Relaxed structures: R-3m Sb(0001) on Pm-3m LaPd3(111)

7 cells of Sb(0001) on 4 of LaPd3(111), with [5-4-10] along [10-1]; the film is strained by +3.3% and +3.3% in the plane and −4.5% along its normal. The learned potential PET-MAD placed the film on the substrate, for up to three pairs of terminations. DFT then relaxed up to 6 Å on each side of the interface, with the rest of the substrate held and the rest of the film rigid, and the same atoms of each slab alone.

The interface (La20Pd60Sb56), relaxed in r2SCAN+rVV10:
136
Lattice="11.8334 0 0 -5.9167 10.2481 0 0 0 38.4" pbc="T T F"
La -0.003 3.428 7.031
La 5.914 3.428 7.031
La -2.961 8.552 7.031
La 2.956 8.552 7.031
Pd 1.499 0.871 7.261
Pd 4.416 0.872 7.263
Pd 7.416 0.871 7.261
Pd 10.333 0.872 7.263
Pd 2.961 3.404 7.264
Pd 8.877 3.404 7.264
Pd -1.459 5.995 7.261
Pd 1.458 5.996 7.263
Pd 4.458 5.995 7.261
Pd 7.375 5.996 7.263
Pd 0.002 8.528 7.264
Pd 5.919 8.528 7.264
La 0.001 0.003 9.588
La 5.918 0.003 9.588
Pd -1.444 2.587 9.572
Pd 1.448 2.583 9.57
Pd 4.473 2.587 9.572
Pd 7.364 2.583 9.57
La -2.958 5.127 9.588
Pd 0 5.091 9.573
La 2.959 5.127 9.588
Pd 5.917 5.091 9.573
Pd -4.402 7.711 9.572
Pd -1.511 7.708 9.57
Pd 1.514 7.711 9.572
Pd 4.406 7.708 9.57
Pd -2.958 10.215 9.573
Pd 2.959 10.215 9.573
Pd 0 1.708 11.99
La 2.958 1.708 11.99
Pd 5.917 1.708 11.99
La 8.875 1.708 11.99
Pd -1.479 4.27 11.99
Pd 1.479 4.27 11.99
Pd 4.437 4.27 11.99
Pd 7.396 4.27 11.99
Pd -2.958 6.832 11.99
La 0 6.832 11.99
Pd 2.958 6.832 11.99
La 5.917 6.832 11.99
Pd -4.438 9.394 11.99
Pd -1.479 9.394 11.99
Pd 1.479 9.394 11.99
Pd 4.438 9.394 11.99
La 5.93 3.414 14.349
Pd 7.391 0.823 14.422
Pd 10.36 0.831 14.428
Pd 1.464 0.852 14.409
Pd 4.441 0.862 14.397
La 0.008 3.397 14.362
Pd 8.887 3.414 14.436
Pd 2.974 3.452 14.416
Pd -1.482 5.955 14.4
Pd 1.513 5.962 14.396
Pd 4.445 5.978 14.432
Pd 7.442 5.975 14.425
La -2.975 8.534 14.359
Pd -0.004 8.537 14.377
La 2.978 8.542 14.376
Pd 5.925 8.546 14.43
Pd 7.402 2.527 16.726
Pd 5.975 5.161 16.724
Pd 2.945 0.131 16.76
Pd 10.201 2.425 16.838
Pd 1.583 2.581 16.774
Pd 4.411 2.55 16.761
Pd 0.072 5.173 16.778
Pd -1.438 7.57 16.791
Pd 1.376 7.642 16.759
La -0.111 10.149 16.813
La 0.054 0.014 16.886
Pd 8.809 0.019 16.872
La -2.855 5.058 16.915
La 3.021 5.213 16.922
Pd -4.394 7.624 16.891
Pd 4.636 7.616 16.855
Sb -0.073 3.315 18.779
Sb 2.935 8.33 18.845
Sb -2.858 8.754 18.869
Sb -0.087 6.644 19.129
Sb 7.127 1.53 19.169
Sb 3.458 2.943 19.249
Sb 6.754 5.157 19.246
Sb 5.868 7.875 19.352
Sb 9.876 0.934 19.458
Sb 1.601 0.86 20.016
Sb -2.135 4.85 20.435
Sb 2.437 5.58 20.446
Sb -0.368 9.369 20.363
Sb 5.728 3.168 21.054
Sb 4.133 1.04 22.708
Sb 8.391 2.663 22.743
Sb 0.764 4.105 22.685
Sb -2.63 6.964 22.704
Sb 1.586 8.466 22.746
Sb 5.84 9.962 22.719
Sb 4.877 5.569 22.765
Sb 6.652 0.654 24.201
Sb -0.955 2.118 24.201
Sb 3.271 3.582 24.201
Sb 7.497 5.046 24.201
Sb -0.11 6.51 24.201
Sb 4.116 7.974 24.201
Sb -3.491 9.438 24.201
Sb 9.184 0.165 26.351
Sb 1.577 1.629 26.351
Sb 5.803 3.093 26.351
Sb -1.804 4.557 26.351
Sb 2.422 6.021 26.351
Sb 6.649 7.485 26.351
Sb -0.959 8.949 26.351
Sb 4.113 1.141 27.78
Sb 8.339 2.605 27.78
Sb 0.732 4.069 27.78
Sb 4.958 5.533 27.78
Sb -2.649 6.997 27.78
Sb 1.577 8.461 27.78
Sb 5.803 9.925 27.78
Sb 6.649 0.654 30.042
Sb -0.958 2.118 30.042
Sb 3.268 3.582 30.042
Sb 7.494 5.046 30.042
Sb -0.113 6.51 30.042
Sb 4.113 7.974 30.042
Sb -3.494 9.438 30.042
Sb 9.184 0.164 31.481
Sb 1.577 1.627 31.481
Sb 5.803 3.092 31.481
Sb -1.804 4.556 31.481
Sb 2.422 6.019 31.481
Sb 6.649 7.484 31.481
Sb -0.959 8.947 31.481

The strained slab of R-3m Sb(0001) alone (Sb56), relaxed in r2SCAN+rVV10:
56
Lattice="11.8334 0 0 -5.9167 10.2481 0 0 0 25.6" pbc="T T F"
Sb 6.692 0.634 6.563
Sb -0.915 2.098 6.563
Sb 3.311 3.562 6.563
Sb 7.537 5.026 6.563
Sb -0.07 6.49 6.563
Sb 4.156 7.954 6.563
Sb -3.451 9.418 6.563
Sb 9.227 0.142 8.036
Sb 1.62 1.606 8.036
Sb 5.846 3.07 8.036
Sb -1.761 4.534 8.036
Sb 2.465 5.998 8.036
Sb 6.691 7.462 8.036
Sb -0.916 8.926 8.036
Sb 4.159 1.127 10.277
Sb 8.385 2.591 10.277
Sb 0.778 4.055 10.277
Sb 5.004 5.519 10.277
Sb -2.603 6.983 10.277
Sb 1.623 8.447 10.277
Sb 5.85 9.912 10.277
Sb 6.693 0.632 11.72
Sb -0.914 2.096 11.72
Sb 3.312 3.56 11.72
Sb 7.538 5.024 11.72
Sb -0.069 6.488 11.72
Sb 4.157 7.952 11.72
Sb -3.45 9.416 11.72
Sb 9.225 0.143 13.87
Sb 1.618 1.607 13.87
Sb 5.844 3.071 13.87
Sb -1.763 4.535 13.87
Sb 2.463 5.999 13.87
Sb 6.69 7.463 13.87
Sb -0.918 8.927 13.87
Sb 4.154 1.119 15.299
Sb 8.38 2.583 15.299
Sb 0.773 4.047 15.299
Sb 4.999 5.511 15.299
Sb -2.608 6.975 15.299
Sb 1.618 8.439 15.299
Sb 5.844 9.903 15.299
Sb 6.69 0.632 17.561
Sb -0.917 2.096 17.561
Sb 3.309 3.56 17.561
Sb 7.535 5.024 17.561
Sb -0.072 6.488 17.561
Sb 4.154 7.952 17.561
Sb -3.453 9.416 17.561
Sb 9.225 0.141 19
Sb 1.618 1.605 19
Sb 5.844 3.07 19
Sb -1.763 4.534 19
Sb 2.463 5.998 19
Sb 6.69 7.462 19
Sb -0.918 8.925 19
